Relaxed structures: Im-3m Na(100) on I-4 BPO4(100)

5 cells of Na(100) on 3 of BPO4(100), with [001] along [010]; the film is strained by +3.0% and −4.6% in the plane and +1.7% along its normal. The learned potential PET-MAD placed the film on the substrate, for up to three pairs of terminations. DFT then relaxed up to 6 Å on each side of the interface, with the rest of the substrate held and the rest of the film rigid, and the same atoms of each slab alone.

The interface (B27Na30O108P27), relaxed in r2SCAN+rVV10:
192
Lattice="4.3084 0 0 0 19.9454 0 0 0 46.08" pbc="T T F"
O 2.772 2.576 7.137
O 2.772 9.225 7.137
O 2.772 15.873 7.137
O 0.926 0.884 7.742
O 0.926 7.532 7.742
O 0.926 14.181 7.742
P 2.16 1.774 8.172
P 2.16 8.423 8.172
P 2.16 15.071 8.172
B 0.087 0.277 8.63
B 0.087 6.925 8.63
B 0.087 13.574 8.63
O 3.114 0.647 8.833
O 3.114 7.295 8.833
O 3.114 13.944 8.833
O 1.556 2.471 9.439
O 0.59 5.855 9.36
O 1.556 9.119 9.439
O 0.59 12.504 9.36
O 1.556 15.767 9.439
O 0.59 19.152 9.36
O 3.186 4.144 9.849
O 3.186 10.792 9.849
O 3.186 17.441 9.849
B 2.149 3.299 10.444
B 2.149 9.948 10.444
B 2.149 16.596 10.444
P 4.288 4.974 10.486
P 4.288 11.622 10.486
P 4.288 18.271 10.486
O 1.113 4.141 11.071
O 1.113 10.789 11.071
O 1.113 17.438 11.071
O 2.775 2.506 11.518
O 2.775 9.154 11.518
O 2.775 15.803 11.518
O 3.686 5.829 11.602
O 3.686 12.477 11.602
O 3.686 19.126 11.602
O 1.037 0.816 12.017
O 1.037 7.464 12.017
O 1.037 14.113 12.017
B 4.308 0 12.645
P 2.155 1.666 12.635
B 4.308 6.649 12.645
P 2.155 8.314 12.635
B 4.308 13.297 12.645
P 2.155 14.963 12.635
O 3.267 0.819 13.262
O 3.267 7.468 13.262
O 3.267 14.116 13.262
O 0.619 5.83 13.684
O 0.619 12.478 13.684
O 0.619 19.126 13.684
O 1.535 2.505 13.755
O 1.535 9.154 13.755
O 1.535 15.802 13.755
O 3.196 4.143 14.177
O 3.196 10.792 14.177
O 3.196 17.44 14.177
B 2.154 3.324 14.797
P 0 4.986 14.797
B 2.154 9.973 14.797
P 0 11.635 14.797
B 2.154 16.621 14.797
P 0 18.283 14.797
O 1.113 4.143 15.416
O 1.113 10.792 15.416
O 1.113 17.44 15.416
O 2.773 2.505 15.838
O 2.773 9.154 15.838
O 2.773 15.802 15.838
O 3.689 5.83 15.91
O 3.689 12.478 15.91
O 3.689 19.126 15.91
O 1.042 0.819 16.332
O 1.042 7.468 16.332
O 1.042 14.116 16.332
B 0 0 16.951
P 2.154 1.662 16.951
B 0 6.649 16.951
P 2.154 8.311 16.951
B 0 13.297 16.951
P 2.154 14.959 16.951
O 3.267 0.819 17.57
O 3.267 7.468 17.57
O 3.267 14.116 17.57
O 0.619 5.83 17.992
O 0.619 12.478 17.992
O 0.619 19.126 17.992
O 1.535 2.505 18.064
O 1.535 9.154 18.064
O 1.535 15.802 18.064
O 3.196 4.143 18.486
O 3.196 10.792 18.486
O 3.196 17.44 18.486
B 2.154 3.324 19.105
P 0 4.986 19.105
B 2.154 9.973 19.105
P 0 11.635 19.105
B 2.154 16.621 19.105
P 0 18.283 19.105
O 1.113 4.143 19.725
O 1.113 10.792 19.725
O 1.113 17.44 19.725
O 2.773 2.505 20.147
O 2.773 9.154 20.147
O 2.773 15.802 20.147
O 3.689 5.83 20.218
O 3.689 12.478 20.218
O 3.689 19.126 20.218
O 1.042 0.819 20.64
O 1.042 7.468 20.64
O 1.042 14.116 20.64
B 4.305 13.312 21.246
P 2.157 1.659 21.273
B 0.001 6.641 21.256
P 2.155 8.31 21.262
P 2.151 14.969 21.263
B 0.006 19.942 21.271
O 3.276 0.816 21.883
O 3.272 7.469 21.888
O 3.267 14.112 21.882
O 0.63 5.834 22.298
O 0.624 12.493 22.308
O 0.628 19.115 22.292
O 1.546 2.507 22.39
O 1.53 9.166 22.374
O 1.521 15.793 22.38
O 3.211 4.13 22.821
O 3.164 10.837 22.825
O 3.234 17.392 22.772
P 0.04 4.947 23.399
B 2.141 9.967 23.435
P 0.009 11.641 23.409
B 2.168 16.639 23.399
P 4.306 18.297 23.429
B 2.181 3.264 23.477
O 1.147 17.449 24.027
O 1.148 4.156 24.057
O 1.091 10.788 24.053
O 2.761 9.152 24.443
O 2.772 15.774 24.434
O 2.776 2.499 24.5
O 3.738 5.845 24.535
O 3.666 19.079 24.546
O 3.729 12.523 24.56
O 1.018 0.818 24.942
O 1.246 7.272 25.015
O 1.224 13.944 25.094
B 4.27 6.889 25.25
B 4.245 13.575 25.293
P 2.101 1.673 25.662
P 2.185 8.39 25.669
P 2.186 15.081 25.678
B 0.089 19.876 25.723
O 3.443 7.563 26.115
O 3.24 0.774 26.234
O 3.414 14.225 26.166
Na 2.225 18.393 26.537
O 1.564 9.168 26.731
O 1.604 15.93 26.718
O 1.538 2.506 26.764
Na 0.298 0.944 28.218
Na 1.393 4.208 28.216
Na 0.7 16.435 28.802
Na 0.985 9.051 28.904
Na 3.206 6.572 30.583
Na 3.123 11.349 30.738
Na 2.897 18.842 30.816
Na 3.106 2.849 31.053
Na 2.944 14.929 31.202
Na 0.957 8.946 32.775
Na 0.883 0.884 33.14
Na 0.951 5.01 33.152
Na 0.833 16.988 33.188
Na 0.887 12.894 33.255
Na 3.052 2.965 35.327
Na 3.052 6.954 35.327
Na 3.052 10.943 35.327
Na 3.052 14.932 35.327
Na 3.052 18.921 35.327
Na 0.902 0.974 37.411
Na 0.902 4.963 37.411
Na 0.902 8.952 37.411
Na 0.902 12.941 37.411
Na 0.902 16.93 37.411
Na 3.061 2.97 39.601
Na 3.061 6.959 39.601
Na 3.061 10.948 39.601
Na 3.061 14.937 39.601
Na 3.061 18.926 39.601

The strained slab of Im-3m Na(100) alone (Na30), relaxed in r2SCAN+rVV10:
30
Lattice="4.3084 0 0 0 19.9454 0 0 0 24" pbc="T T F"
Na 0.468 1.393 6.684
Na 0.468 5.382 6.684
Na 0.468 9.371 6.684
Na 0.468 13.36 6.684
Na 0.468 17.349 6.684
Na 2.618 3.386 8.87
Na 2.618 7.375 8.87
Na 2.618 11.364 8.87
Na 2.618 15.354 8.87
Na 2.618 19.343 8.87
Na 0.461 1.388 10.955
Na 0.461 5.377 10.955
Na 0.461 9.366 10.955
Na 0.461 13.355 10.955
Na 0.461 17.344 10.955
Na 2.616 3.381 13.042
Na 2.616 7.37 13.042
Na 2.616 11.359 13.042
Na 2.616 15.348 13.042
Na 2.616 19.337 13.042
Na 0.466 1.389 15.126
Na 0.466 5.378 15.126
Na 0.466 9.367 15.126
Na 0.466 13.357 15.126
Na 0.466 17.346 15.126
Na 2.625 3.386 17.316
Na 2.625 7.375 17.316
Na 2.625 11.364 17.316
Na 2.625 15.353 17.316
Na 2.625 19.342 17.316
